Relaxed point defects in InGa3O6 (P-1)

Each is one defect in a periodic cell, named by the atoms that it adds and removes. Nearby atoms may have rearranged, and its site needn't be the most stable one. Unless it was free, the lattice is the bulk crystal's, which may come from another functional.

One interstitial Ag atom (AgGa24In8O48, charge +1), loosely relaxed in r2SCAN:
81
Lattice="-1.5567 7.6273 5.7472 7.8811 6.3026 0.0064 -7.8362 4.9696 -5.7348" pbc="T T T"
O -3.148 9.132 -5.325
Ga -3.121 7.188 -4.683
In -6.228 7.272 -4.593
O -1.675 11.573 -4.53
O -6.227 5.183 -4.336
Ga -0.041 10.816 -4.252
Ga -4.689 4.203 -4.056
Ga -3.116 10.481 -4.047
O -8.009 7.482 -3.491
O -1.611 7.476 -3.475
O -4.505 7.63 -3.423
Ag 0.681 8.782 -2.848
O -1.743 3.65 -2.302
O -6.411 9.976 -2.298
O -2.965 10.104 -2.261
O 3.257 10.087 -2.26
O -0.164 10.572 -2.333
Ga -4.61 7.063 -1.688
Ga -1.562 7.066 -1.677
Ga 4.739 7.124 -1.691
Ga -3.13 13.33 -1.691
Ga -0.006 13.384 -1.714
O 1.634 12.556 -1.568
Ga 1.679 6.795 -1.509
O -4.738 12.462 -1.499
O -0.012 6.107 -1.377
O -3.087 6.053 -1.341
O 3.301 6.011 -1.24
O -1.56 12.487 -1.167
In -0.017 4.019 -1.143
In -4.724 10.388 -1.108
Ga -3.131 4.094 -1.048
Ga -7.823 10.393 -1.038
Ga -1.576 10.497 -0.988
In 1.625 10.561 -0.975
O -0.052 2 -0.353
O 1.535 8.316 -0.36
O -1.455 8.479 -0.44
O 4.771 8.459 -0.4
O -3.226 14.641 -0.365
O 0.117 14.721 -0.389
O -4.732 8.341 -0.343
O -1.62 4.17 0.384
O 1.636 4.315 0.353
O -6.36 10.441 0.436
O -0.038 10.495 0.391
O -3.082 10.578 0.357
O 3.281 10.585 0.378
O -1.463 16.904 0.367
In -1.548 14.609 0.943
Ga 0.008 8.523 1.037
Ga 6.252 8.557 1.02
Ga 1.631 14.745 1.017
In -3.095 8.527 1.117
In 3.168 8.524 1.123
O 1.617 12.768 1.243
O -4.721 12.852 1.35
O -0.026 6.579 1.377
O -3.08 6.452 1.495
O 3.141 6.453 1.541
O -1.551 12.646 1.631
Ga -1.516 5.495 1.698
Ga 1.52 5.603 1.706
Ga -3.199 11.847 1.712
Ga 0.088 11.803 1.734
Ga 3.188 11.895 1.706
O -4.85 8.839 2.267
O 1.443 8.918 2.271
O 4.856 8.902 2.313
O -1.403 8.952 2.294
O 0.198 14.737 2.346
O 3.057 11.334 3.436
O 6.456 11.33 3.478
O 0.204 11.396 3.506
Ga -1.498 8.356 4.026
Ga 1.535 8.454 4.048
O 4.762 13.804 4.179
O 0.041 7.376 4.374
In 4.735 11.739 4.633
Ga 1.658 11.686 4.728
O 1.651 9.771 5.367

One interstitial Ag atom (AgGa24In8O48, charge +3), loosely relaxed in r2SCAN:
81
Lattice="-1.5567 7.6273 5.7472 7.8811 6.3026 0.0064 -7.8362 4.9696 -5.7348" pbc="T T T"
O -3.106 9.269 -5.351
Ga -3.074 7.337 -4.615
In -6.26 7.316 -4.519
O -1.488 11.553 -4.441
O -6.13 5.137 -4.237
Ga 0.082 10.593 -4.111
Ga -3.011 10.585 -4.031
O -8.004 7.567 -3.439
O -1.624 7.614 -3.419
O -4.523 7.684 -3.396
O -1.706 3.703 -2.358
O -6.402 9.956 -2.312
O -2.95 10.072 -2.284
O -0.063 10.096 -2.344
O 3.327 10.079 -2.167
Ga -4.599 6.914 -1.741
Ga 1.628 7.013 -1.662
Ga -1.543 7.094 -1.665
Ga -0.044 13.294 -1.715
Ga -3.094 13.327 -1.624
O 0.039 6.131 -1.548
O 1.604 12.48 -1.512
O -4.891 12.699 -1.501
O 3.239 6.115 -1.358
O -3.033 6.031 -1.331
O -1.566 12.334 -1.286
In 0.01 4.038 -1.163
In -4.682 10.301 -1.203
Ga -7.857 10.266 -1.094
Ga -1.516 10.392 -1.066
In 1.575 10.424 -1.057
Ga -3.051 4.108 -1.016
Ga 3.138 4.309 -0.826
O -4.679 8.217 -0.373
O 1.52 8.334 -0.391
O -1.493 8.45 -0.385
O 4.868 8.431 -0.395
O 0.054 14.611 -0.393
O 0.009 2.032 -0.336
O -3.157 14.675 -0.326
Ag -6.266 12.598 0.066
O -6.298 10.219 0.341
O -3.144 10.6 0.342
O 3.283 10.568 0.343
O -1.603 4.172 0.386
O 1.597 4.393 0.377
O -0.084 10.481 0.375
O -1.4 16.838 0.37
Ga 1.628 14.486 0.734
Ga -0.033 8.52 1.011
In 3.213 8.479 1.009
Ga 6.307 8.529 1.067
In -3.09 8.558 1.145
In -1.509 14.811 1.145
O -0.05 6.598 1.349
O -4.711 13.006 1.315
O 1.582 12.739 1.389
O -3.146 6.469 1.569
O 3.181 6.455 1.562
O -1.512 12.743 1.578
Ga -1.544 5.525 1.671
Ga 1.513 5.688 1.728
Ga 0.023 11.732 1.742
Ga 3.178 11.815 1.685
Ga -3.202 11.943 1.651
O 1.472 8.951 2.098
Ga 1.622 16.676 2.176
O 4.837 8.829 2.335
O -4.925 8.956 2.276
O 0.293 15.281 2.33
O -1.392 8.907 2.351
O 2.995 11.141 3.434
O 6.429 11.319 3.437
O 0.287 11.259 3.516
Ga 1.938 9.512 3.697
Ga -1.425 8.332 4.105
Ga 3.241 14.735 4.068
O 4.788 13.78 4.181
O 0.078 7.267 4.475
In 4.763 11.725 4.637
O 1.671 10.005 5.441

One interstitial Ag atom (AgGa24In8O48, charge -1), loosely relaxed in r2SCAN:
81
Lattice="-1.5567 7.6273 5.7472 7.8811 6.3026 0.0064 -7.8362 4.9696 -5.7348" pbc="T T T"
O -3.157 9.166 -5.357
Ga -3.108 7.023 -4.809
In -6.257 7.164 -4.637
O -1.491 11.568 -4.591
O -6.268 5.075 -4.232
Ga -3.088 10.705 -4.219
Ga -0.018 10.536 -4.104
O -4.533 7.298 -3.461
O -1.65 7.348 -3.478
O -7.96 7.538 -3.47
Ag -3.085 8.835 -2.478
O -1.696 3.633 -2.302
O -6.412 10.025 -2.336
O 3.313 10.001 -2.276
O -0.178 10.069 -2.329
O -2.889 11.063 -2.325
Ga 1.656 7.001 -1.681
Ga -3.05 13.107 -1.726
Ga 0.09 13.477 -1.688
Ga -4.634 6.897 -1.618
Ga -1.518 6.947 -1.637
O 1.598 12.426 -1.493
O -4.815 12.532 -1.48
O 3.212 6.03 -1.378
O 0.073 6.092 -1.431
O -3.059 5.935 -1.298
In 0.028 4.018 -1.151
In 1.573 10.341 -1.16
Ga -7.823 10.405 -1.051
In -4.736 10.454 -1.106
O -1.359 12.546 -1.057
Ga -3.118 4.015 -1.044
Ga -1.469 10.591 -0.985
O -0.05 2.01 -0.378
O 1.52 8.326 -0.373
O -1.471 8.387 -0.4
O 4.784 8.414 -0.386
O -3.184 14.54 -0.386
O 0.166 14.787 -0.377
O -4.782 8.265 -0.313
O -3.009 10.58 0.328
O 3.221 10.591 0.342
O -1.479 16.833 0.343
O -1.608 4.144 0.383
O 1.661 4.259 0.351
O -6.327 10.478 0.383
O -0.023 10.467 0.385
Ga -0.021 8.498 1.021
Ga 6.312 8.545 1.033
In -1.496 14.728 1.041
In -3.113 8.509 1.092
In 3.154 8.598 1.147
Ga 1.598 14.825 1.07
O -0.042 6.552 1.34
O -4.687 12.742 1.305
O 3.095 6.515 1.372
O 1.566 12.854 1.354
O -3.113 6.427 1.496
Ga 1.522 5.593 1.648
Ga -1.536 5.486 1.681
Ga -6.234 11.787 1.699
Ga -3.125 11.835 1.713
Ga 0.093 11.77 1.718
Ga 3.133 11.906 1.674
O -1.5 12.698 1.674
O 1.398 8.908 2.245
O -4.831 8.91 2.267
O -1.434 8.904 2.306
O 4.896 8.864 2.309
O 0.154 15.182 2.318
O 3.028 11.3 3.402
O 0.212 11.289 3.481
O 6.46 11.336 3.458
Ga -1.567 8.319 4.045
Ga 1.474 8.479 4.017
Ga 3.15 14.726 4.033
O 4.706 13.744 4.168
O 0.001 7.389 4.403
In 4.723 11.642 4.597
Ga 1.635 11.713 4.703
O 1.648 9.77 5.352

One interstitial Ag atom (AgGa24In8O48, atomic moments summing to 0.8 μB), loosely relaxed in r2SCAN:
81
Lattice="-1.5567 7.6273 5.7472 7.8811 6.3026 0.0064 -7.8362 4.9696 -5.7348" pbc="T T T"
O -3.138 9.136 -5.319
Ga -3.127 7.13 -4.698
In -6.231 7.317 -4.662
O -1.682 11.646 -4.435
O -6.19 5.247 -4.259
Ga -0.017 10.978 -4.195
Ga -3.119 10.5 -4.065
In 0.022 8.231 -3.701
O -7.995 7.507 -3.524
O -4.547 7.573 -3.422
O -1.822 7.473 -3.313
O -0.12 10.05 -2.499
O -1.846 3.521 -2.254
O -6.404 9.98 -2.345
O 3.25 10.023 -2.29
O -2.974 10.078 -2.291
Ga -4.701 6.988 -1.696
Ga -3.144 13.326 -1.73
Ga 0.025 13.456 -1.742
O -4.744 12.436 -1.559
Ga -1.657 6.95 -1.545
Ga 1.681 6.878 -1.526
O 1.55 12.441 -1.527
O -0.007 6.132 -1.426
O -1.523 12.368 -1.392
In -0.011 4.012 -1.296
O -3.186 5.97 -1.289
O 3.266 5.99 -1.288
In -4.73 10.351 -1.139
In 1.559 10.368 -1.131
Ga -3.198 4.035 -1.025
Ga -7.8 10.392 -1.05
Ga -1.574 10.39 -1.044
O -0.069 2.005 -0.372
O -4.761 8.292 -0.361
O -1.501 8.416 -0.403
O 4.721 8.419 -0.373
O -3.309 14.632 -0.398
O 0.211 14.78 -0.43
O 1.491 8.304 -0.339
O -1.625 4.177 0.345
O 1.625 4.336 0.296
O -0.062 10.45 0.306
O -3.08 10.551 0.314
O -6.345 10.474 0.4
O 3.184 10.569 0.355
O -1.455 17.103 0.358
Ag -1.503 13.737 0.581
Ga -0.023 8.474 1.037
Ga 6.24 8.602 0.994
Ga 1.575 14.762 1.041
In -3.128 8.488 1.108
In 3.136 8.535 1.148
O -0.051 6.551 1.363
O -4.696 12.802 1.358
O 1.55 12.79 1.364
O -3.097 6.415 1.504
O 3.136 6.459 1.501
Ga -1.531 5.456 1.702
Ga 1.517 5.599 1.661
Ga -6.243 11.818 1.683
Ga 3.151 11.887 1.684
Ga 0.165 11.583 1.786
Ga -3.241 11.71 1.76
O -1.522 12.26 2.077
O -4.847 8.83 2.253
O -1.432 8.924 2.291
O 1.403 8.917 2.267
O 4.845 8.979 2.297
O 0.318 15.153 2.487
O 3.071 11.323 3.422
O 6.472 11.32 3.486
O 0.296 11.16 3.558
Ga -1.522 8.335 4.029
Ga 1.532 8.458 4.046
Ga 3.164 14.734 4.043
O 4.739 13.781 4.219
O 0.04 7.383 4.374
In 4.751 11.686 4.634
Ga 1.689 11.681 4.727
O 1.684 9.742 5.39

One interstitial Ag atom (AgGa24In8O48, charge +2, atomic moments summing to 0.9 μB), loosely relaxed in r2SCAN:
81
Lattice="-1.5567 7.6273 5.7472 7.8811 6.3026 0.0064 -7.8362 4.9696 -5.7348" pbc="T T T"
O -3.184 9.124 -5.284
In -6.269 6.958 -4.782
Ga -3.062 7.102 -4.747
O -1.546 11.549 -4.371
O -6.271 4.997 -4.132
Ga -3.081 10.548 -4.063
Ga -4.643 4.14 -4.006
Ga -0.041 10.508 -4.036
O -7.849 7.515 -3.461
O -1.683 7.462 -3.471
O -4.5 7.088 -3.382
Ag -5.393 8.806 -2.842
O -1.654 3.693 -2.31
O -0.167 9.938 -2.306
O -3.104 10.082 -2.272
O -6.393 10.476 -2.344
O 3.363 10.073 -2.229
Ga 1.675 7.021 -1.717
Ga -1.519 7.093 -1.686
O -4.658 12.617 -1.664
Ga -3 13.405 -1.715
Ga 0.028 13.351 -1.667
O 0.063 6.156 -1.516
Ga -4.6 6.699 -1.474
O 3.219 6.043 -1.378
O -1.51 12.347 -1.362
O 1.575 12.381 -1.403
O -2.957 5.984 -1.229
In 0.029 4.089 -1.104
In 1.567 10.296 -1.138
Ga -1.547 10.388 -1.056
Ga -3.051 4.036 -1.018
Ga -7.85 10.475 -1.001
In -4.654 10.7 -0.911
O -4.782 8.315 -0.458
O -0.082 2.025 -0.376
O 4.822 8.44 -0.383
O -1.522 8.451 -0.416
O 0.146 14.762 -0.436
O 1.548 8.294 -0.348
O -3.119 14.642 -0.341
O 3.243 10.627 0.345
O -1.56 4.161 0.403
O -6.325 10.48 0.378
O -0.038 10.482 0.377
O -2.992 10.584 0.374
O -1.472 16.875 0.354
O 1.694 4.283 0.464
Ga -0.039 8.578 1.013
Ga 1.595 14.803 1.026
In -3.114 8.514 1.09
Ga 6.341 8.532 1.05
In 3.214 8.617 1.143
In -1.483 14.822 1.12
O -4.671 12.728 1.194
O -0.126 6.631 1.254
O 3.204 6.531 1.375
O 1.583 12.862 1.373
Ga 1.506 5.885 1.487
O -3.144 6.452 1.542
O -1.466 12.75 1.52
Ga -1.563 5.506 1.687
Ga 0.092 11.779 1.719
Ga -3.077 11.894 1.716
Ga 3.125 11.884 1.729
O -4.836 8.906 2.231
O 1.421 8.895 2.225
O -1.44 8.928 2.301
O 4.955 9.002 2.29
O 0.204 15.252 2.301
O 0.199 11.331 3.514
O 3.039 11.285 3.46
O 6.483 11.422 3.476
Ga -1.557 8.35 4.023
Ga 1.542 8.5 3.994
Ga 3.151 14.758 4.031
O 4.713 13.797 4.246
O 0.035 7.491 4.496
In 4.728 11.727 4.632
Ga 1.646 11.736 4.731
O 1.678 9.762 5.376

One interstitial S atom (Ga24In8O48S, charge -2), loosely relaxed in r2SCAN:
81
Lattice="-1.5567 7.6273 5.7472 7.8811 6.3026 0.0064 -7.8362 4.9696 -5.7348" pbc="T T T"
O -3.224 9.153 -5.367
Ga -3.18 6.957 -4.781
In -6.249 7.185 -4.583
O -1.613 11.553 -4.484
O -6.297 5.093 -4.237
Ga -3.051 10.435 -4
Ga -0.064 10.569 -4.043
O -1.916 6.29 -3.525
O -4.48 7.507 -3.453
O -7.985 7.474 -3.444
S -1.1 8.694 -3.3
O -1.73 3.688 -2.309
O -6.333 10.047 -2.298
O 3.306 10.076 -2.277
O -3.056 10.323 -2.158
O -0.108 11.006 -2.129
Ga -1.549 7.066 -1.751
O -4.755 12.58 -1.784
Ga 1.628 7.015 -1.728
Ga -4.558 7.122 -1.651
Ga 4.685 7.122 -1.713
Ga -0.003 13.126 -1.709
Ga -3.132 13.426 -1.749
O 0.034 6.144 -1.426
O 3.186 6.056 -1.362
O 1.752 12.566 -1.415
In 0.011 4.055 -1.168
O -3.076 6.106 -1.174
Ga -7.826 10.312 -1.114
In 1.622 10.471 -1.075
O -1.683 12.569 -1.065
Ga -3.111 4.121 -1.045
In -4.739 10.623 -0.941
Ga -1.582 10.577 -0.918
O -0.053 2.019 -0.357
O 1.53 8.376 -0.441
O 4.785 8.453 -0.414
O 0.105 14.618 -0.433
O -3.254 14.678 -0.364
O -4.698 8.437 -0.349
O -1.486 8.462 -0.35
O -1.362 17.001 0.148
O -1.593 4.174 0.364
O 1.622 4.264 0.385
O -6.432 10.359 0.373
O -0.012 10.479 0.422
O 3.284 10.579 0.367
O -3.01 10.655 0.458
O -4.916 12.513 0.875
Ga -0.03 8.529 1.004
Ga 6.306 8.517 1.02
In -1.503 14.684 1.027
Ga 1.599 14.746 0.977
In 3.174 8.499 1.093
In -3.094 8.589 1.148
O 0.016 6.579 1.344
O 3.192 6.424 1.421
O 1.647 12.804 1.359
O -3.074 6.483 1.546
Ga -1.5 5.524 1.645
O -1.383 12.655 1.644
Ga 1.571 5.603 1.687
Ga -6.341 11.69 1.67
Ga 3.216 11.888 1.701
Ga -3.2 12.081 1.744
Ga 0.166 11.741 1.768
O 1.433 8.964 2.18
O 4.884 8.954 2.246
O -4.857 8.871 2.254
O 0.222 15.12 2.269
O -1.394 8.916 2.353
O 3.066 11.327 3.441
O 6.445 11.312 3.393
O 0.239 11.287 3.54
Ga 1.492 8.524 3.962
Ga -1.512 8.312 4.082
O 4.714 13.819 4.192
O 0.076 7.4 4.333
In 4.754 11.755 4.648
Ga 1.65 11.745 4.759
O 1.626 9.751 5.358

One interstitial S atom (Ga24In8O48S), loosely relaxed in r2SCAN:
81
Lattice="-1.5567 7.6273 5.7472 7.8811 6.3026 0.0064 -7.8362 4.9696 -5.7348" pbc="T T T"
O -3.194 9.107 -5.352
Ga -3.072 7.144 -4.776
In -6.301 7.163 -4.736
O -1.594 11.501 -4.447
O -6.273 5.113 -4.201
Ga -4.651 4.235 -4.06
Ga -0.029 10.578 -4.062
Ga -3.107 10.459 -4.045
O -8.014 7.443 -3.514
O -1.679 7.539 -3.493
O -4.461 7.159 -3.423
S -5.428 8.762 -2.894
O -1.706 3.732 -2.351
O -0.098 9.984 -2.331
O -2.903 10.149 -2.251
O 3.352 10.097 -2.284
O -6.444 10.428 -2.332
Ga 1.647 7.007 -1.702
Ga -1.569 7.137 -1.705
Ga 4.702 7.104 -1.669
Ga -3.005 13.303 -1.693
Ga 0.073 13.432 -1.715
O 0.009 6.182 -1.588
Ga -4.655 6.934 -1.497
O -4.641 12.474 -1.537
O 3.2 6.035 -1.385
O 1.59 12.421 -1.401
O -3.04 6.063 -1.262
O -1.438 12.386 -1.313
In -0.011 4.093 -1.203
In 1.604 10.336 -1.158
Ga -3.092 4.101 -1.05
Ga -7.838 10.447 -0.994
In -4.625 10.413 -1.04
Ga -1.473 10.422 -1.038
O -0.108 2.039 -0.404
O 1.555 8.309 -0.364
O -1.477 8.453 -0.391
O 4.792 8.457 -0.393
O -3.122 14.626 -0.368
O 0.16 14.782 -0.408
O -4.688 8.299 -0.194
O 1.603 4.32 0.175
O 3.242 10.609 0.342
O -1.611 4.165 0.365
O -6.291 10.501 0.392
O 0.005 10.458 0.375
O -2.981 10.58 0.375
O -1.467 16.89 0.355
Ga 0.011 8.511 1.021
Ga 6.268 8.498 1.018
In 3.191 8.577 1.133
In -1.482 14.838 1.118
Ga 1.639 14.849 1.089
O -0.041 6.549 1.231
In -3.073 8.53 1.182
O -4.665 12.816 1.235
O 3.206 6.493 1.39
O 1.596 12.887 1.37
Ga 1.57 5.672 1.498
O -1.483 12.76 1.495
O -3.095 6.438 1.555
Ga 0.097 11.813 1.649
Ga -1.516 5.485 1.675
Ga -3.11 11.911 1.663
Ga 3.149 11.913 1.681
O 1.448 8.81 2.266
O -4.814 8.93 2.322
O -1.373 8.882 2.325
O 4.892 8.929 2.312
O 0.204 15.239 2.316
O 0.173 11.316 3.402
O 3.036 11.311 3.412
O 6.481 11.388 3.469
Ga 1.575 8.378 4.036
Ga -1.531 8.333 4.059
O 4.725 13.785 4.226
O 0.026 7.439 4.504
Ga 1.602 11.703 4.641
In 4.728 11.708 4.604
O 1.653 9.743 5.332

One interstitial S atom (Ga24In8O48S, charge +2), loosely relaxed in r2SCAN:
81
Lattice="-1.5567 7.6273 5.7472 7.8811 6.3026 0.0064 -7.8362 4.9696 -5.7348" pbc="T T T"
O -3.152 9.143 -5.344
Ga 0.058 11.155 -5.097
Ga -3.212 7.193 -4.718
In -6.225 7.314 -4.521
O -1.571 11.661 -4.383
O -6.264 5.191 -4.204
Ga -3.006 10.497 -4.028
O -7.99 7.606 -3.451
O -4.527 7.609 -3.363
S -0.932 8.973 -3.431
O -1.889 7.665 -3.071
O -6.387 10.035 -2.364
O -1.7 3.671 -2.285
O 3.281 10.009 -2.299
O -0.314 9.713 -2.204
O -2.997 10.183 -2.201
Ga 1.653 6.98 -1.665
Ga 0.016 13.389 -1.703
Ga -4.667 6.981 -1.639
Ga 4.731 7.086 -1.64
Ga -3.092 13.328 -1.597
O 0.022 6.107 -1.488
O 1.576 12.415 -1.541
Ga -1.593 6.921 -1.355
O -4.729 12.519 -1.432
O 3.216 6.043 -1.301
O -1.505 12.399 -1.274
O -3.148 5.965 -1.246
Ga -7.802 10.372 -1.154
Ga -3.156 4.014 -1.056
In 0.012 4.002 -1.115
In -4.747 10.411 -1.113
In 1.595 10.357 -1.123
Ga -1.644 10.493 -0.875
O 1.505 8.319 -0.362
O 0.172 14.739 -0.42
O 0.008 1.821 -0.284
O -4.758 8.321 -0.341
O -1.532 8.409 -0.286
O 4.782 8.438 -0.349
O -3.135 14.633 -0.184
O -1.384 17.036 0.078
O 1.631 4.31 0.338
O -0.049 10.509 0.329
O -1.6 4.141 0.37
O -6.326 10.486 0.381
O -3.11 10.618 0.408
O 3.222 10.555 0.355
Ga 0.005 8.532 1.02
In -1.352 14.763 1.035
In -3.147 8.531 1.145
Ga 1.657 14.81 1.066
In 3.159 8.525 1.155
Ga 6.216 8.613 1.16
O -0.041 6.578 1.324
O 1.581 12.833 1.319
O -4.719 12.913 1.433
O 3.213 6.452 1.525
Ga 1.557 5.657 1.636
O -3.107 6.441 1.56
O -1.526 12.748 1.569
Ga -1.524 5.485 1.663
Ga -6.263 11.824 1.673
Ga 0.074 11.797 1.708
Ga -3.172 11.919 1.739
Ga 3.139 11.879 1.667
O -1.418 9.06 2.241
O -4.817 8.85 2.327
O 1.421 8.883 2.272
O 0.252 15.124 2.33
O 4.818 8.974 2.409
O 3.016 11.321 3.421
O 6.464 11.255 3.394
O 0.173 11.322 3.477
Ga -1.497 8.397 3.881
Ga 1.536 8.483 4.057
O 4.802 13.805 4.295
O 0.018 7.427 4.383
In 4.738 11.664 4.527
Ga 1.619 11.734 4.705
O 1.637 9.794 5.386

One interstitial S atom (Ga24In8O48S, charge +4), loosely relaxed in r2SCAN:
81
Lattice="-1.5567 7.6273 5.7472 7.8811 6.3026 0.0064 -7.8362 4.9696 -5.7348" pbc="T T T"
Ga 0.079 11.033 -4.969
Ga -3.238 7.072 -4.83
In -6.201 7.292 -4.498
O -1.629 11.654 -4.481
O -6.25 5.163 -4.148
O -7.965 7.568 -3.422
O -4.413 7.578 -3.421
S -1.611 9.433 -3.156
O -1.562 7.815 -3.125
O -1.693 3.592 -2.254
O -0.385 9.874 -2.347
O -6.388 10.009 -2.343
O 3.324 9.978 -2.267
O -2.734 9.825 -2.194
Ga -4.599 6.97 -1.689
Ga 0.034 13.365 -1.669
Ga 1.708 6.997 -1.598
Ga -3.086 13.281 -1.593
O 0.094 6.083 -1.479
O 1.628 12.429 -1.525
Ga -1.476 6.967 -1.364
O -4.706 12.414 -1.436
O -3.038 6.01 -1.314
O -1.502 12.332 -1.306
O 3.363 6.114 -1.169
In 0.025 3.992 -1.081
Ga -7.826 10.31 -1.093
In -4.737 10.345 -1.128
In 1.63 10.37 -1.122
Ga -3.122 4.06 -1.013
Ga -1.515 10.538 -0.643
O -4.718 8.322 -0.405
O 0.111 14.702 -0.368
O 0.005 1.856 -0.259
O -1.434 8.444 -0.264
O 1.51 8.362 -0.329
O 4.749 8.404 -0.298
O -3.181 14.59 -0.19
O 4.643 4.163 0.219
O 1.682 4.286 0.342
O 3.253 10.608 0.337
O -1.493 16.877 0.266
O -1.607 4.145 0.388
O -6.361 10.467 0.37
O 0.054 10.549 0.408
O -3.116 10.606 0.367
Ga 4.581 5.962 0.629
Ga 1.584 14.839 1.037
In -3.128 8.495 1.102
Ga 0.021 8.49 1.097
In -1.456 14.818 1.125
Ga 6.253 8.625 1.173
O -0.023 6.545 1.34
In 3.133 8.663 1.263
O -4.721 12.841 1.43
O 1.595 12.908 1.352
O -1.571 12.745 1.544
O -3.086 6.443 1.551
O 3.172 6.535 1.61
Ga 3.145 11.931 1.641
Ga -1.51 5.481 1.692
Ga 1.563 5.615 1.655
Ga -6.258 11.764 1.704
Ga 0.079 11.899 1.729
Ga -3.185 11.863 1.776
O -4.836 8.969 2.196
O -1.438 9.013 2.276
O 1.383 8.829 2.364
O 4.85 8.977 2.438
O 0.189 15.144 2.38
O 3.011 11.246 3.334
O 6.467 11.266 3.437
O 0.162 11.372 3.467
Ga -1.559 8.397 3.948
Ga 3.192 14.917 3.949
Ga 1.489 8.311 4.109
O 4.698 13.814 4.268
O -0.088 7.345 4.501
In 4.718 11.615 4.477
Ga 1.626 11.601 4.617
O 1.61 9.699 5.349

One interstitial S atom (Ga24In8O48S, charge -1, atomic moments summing to 0.8 μB), loosely relaxed in r2SCAN:
81
Lattice="-1.5567 7.6273 5.7472 7.8811 6.3026 0.0064 -7.8362 4.9696 -5.7348" pbc="T T T"
O -3.206 9.124 -5.367
Ga -3.198 6.989 -4.804
In -6.25 7.209 -4.599
O -1.606 11.55 -4.468
O -6.288 5.122 -4.27
Ga -0.04 10.594 -4.134
Ga -3.067 10.44 -4.011
O -1.879 6.391 -3.532
O -7.983 7.517 -3.472
O -4.492 7.497 -3.448
S -1.24 8.638 -3.237
O -1.727 3.751 -2.322
O -6.341 10.037 -2.3
O 3.31 10.091 -2.275
O -3.05 10.346 -2.165
O -0.099 10.482 -2.239
Ga -1.573 7.037 -1.658
Ga 1.632 7.012 -1.692
Ga -4.621 7.09 -1.654
Ga 4.7 7.109 -1.692
O -4.735 12.559 -1.743
Ga -3.084 13.355 -1.736
Ga 0.019 13.362 -1.699
O 1.649 12.523 -1.506
O 0.03 6.143 -1.424
O 3.196 6.055 -1.361
In 0.007 4.052 -1.158
O -3.122 6.094 -1.178
O -1.544 12.485 -1.226
Ga -7.814 10.364 -1.098
In 1.626 10.44 -1.069
Ga -3.116 4.114 -1.042
In -4.733 10.576 -0.959
Ga -1.567 10.534 -0.925
O -0.06 2.021 -0.361
O 1.533 8.355 -0.398
O 4.792 8.457 -0.409
O -3.195 14.633 -0.362
O 0.121 14.703 -0.407
O -4.724 8.406 -0.345
O -1.496 8.451 -0.314
O -1.383 16.948 0.215
O -1.603 4.183 0.369
O 1.634 4.275 0.371
O -6.406 10.398 0.394
O -0.01 10.484 0.399
O 3.27 10.582 0.371
O -3.017 10.672 0.447
O -4.897 12.595 0.928
Ga -0.021 8.529 1.026
Ga 6.295 8.529 1.017
Ga 1.618 14.783 1.03
In 3.175 8.509 1.117
In -1.478 14.743 1.062
In -3.097 8.596 1.156
O 1.641 12.828 1.321
O 3.191 6.427 1.412
O 0.01 6.578 1.361
O -1.386 12.693 1.534
O -3.077 6.487 1.564
Ga -1.504 5.524 1.663
Ga 1.568 5.606 1.684
Ga -6.323 11.735 1.683
Ga 0.153 11.769 1.733
Ga 3.204 11.899 1.693
Ga -3.183 12.12 1.726
O 1.431 8.957 2.208
O -4.843 8.883 2.28
O 4.89 8.946 2.267
O 0.214 15.146 2.303
O -1.395 8.927 2.357
O 3.049 11.333 3.431
O 6.461 11.318 3.421
O 0.217 11.333 3.506
Ga 1.507 8.495 3.978
Ga -1.515 8.318 4.076
O 4.726 13.799 4.227
O 0.065 7.388 4.356
In 4.746 11.719 4.621
Ga 1.637 11.744 4.734
O 1.614 9.763 5.334

One interstitial S atom (Ga24In8O48S, charge +1, atomic moments summing to 0.8 μB), loosely relaxed in r2SCAN:
81
Lattice="-1.5567 7.6273 5.7472 7.8811 6.3026 0.0064 -7.8362 4.9696 -5.7348" pbc="T T T"
In -6.265 7.166 -4.665
O -1.53 11.542 -4.471
Ga -3.097 10.591 -4.298
O -6.268 5.108 -4.204
Ga -0.008 10.544 -4.071
Ga -4.682 4.19 -4.023
O -1.713 7.443 -3.513
O -7.944 7.549 -3.467
O -4.52 7.254 -3.412
S -3.668 8.845 -2.775
O -1.674 3.696 -2.303
O -0.13 9.993 -2.321
O -6.364 10.074 -2.279
O 3.338 10.056 -2.261
O -2.879 10.4 -2.288
Ga 1.639 6.996 -1.662
Ga -1.581 7.087 -1.684
Ga 4.708 7.115 -1.694
Ga -3.029 13.254 -1.708
Ga 0.037 13.434 -1.685
O 0.003 6.158 -1.517
Ga -4.659 6.897 -1.49
O 1.575 12.432 -1.46
O -4.695 12.48 -1.542
O 3.209 6.043 -1.357
O -3.058 6.015 -1.272
O -1.448 12.385 -1.281
In 0.025 4.087 -1.108
In 1.589 10.337 -1.145
Ga -3.092 4.06 -1.039
Ga -7.828 10.399 -1.033
Ga -1.441 10.449 -0.956
In -4.755 10.473 -0.949
O -0.056 2.026 -0.371
O 1.529 8.32 -0.352
O -1.497 8.448 -0.403
O 4.806 8.436 -0.379
O -3.128 14.583 -0.388
O 0.124 14.753 -0.375
O -4.816 8.306 -0.249
O 4.71 4.17 0.237
O 3.239 10.6 0.331
O -1.479 16.864 0.347
O -1.602 4.159 0.384
O 1.696 4.258 0.38
O -6.375 10.481 0.433
O -0.008 10.467 0.406
O -3.025 10.568 0.355
Ga -4.627 14.651 0.868
Ga 0.01 8.492 1.038
Ga 6.32 8.534 1.038
In -3.11 8.509 1.147
In 3.179 8.587 1.13
In -1.49 14.808 1.105
Ga 1.591 14.813 1.105
O 0 6.539 1.312
O -4.685 12.75 1.256
O 3.154 6.507 1.432
O 1.577 12.855 1.37
O -3.104 6.432 1.528
O -1.501 12.729 1.534
Ga -1.511 5.505 1.67
Ga 1.566 5.6 1.685
Ga 0.086 11.796 1.718
Ga -3.113 11.863 1.711
Ga 3.14 11.896 1.668
O -4.832 8.928 2.294
O -1.401 8.88 2.309
O 1.44 8.882 2.262
O 4.906 8.875 2.304
O 0.167 15.2 2.344
O 3.035 11.264 3.376
O 6.493 11.345 3.444
O 0.181 11.336 3.488
Ga 1.541 8.42 4.017
Ga -1.528 8.334 4.057
O 4.728 13.786 4.208
O 0.038 7.39 4.426
In 4.751 11.685 4.534
Ga 1.647 11.712 4.658
O 1.674 9.728 5.354
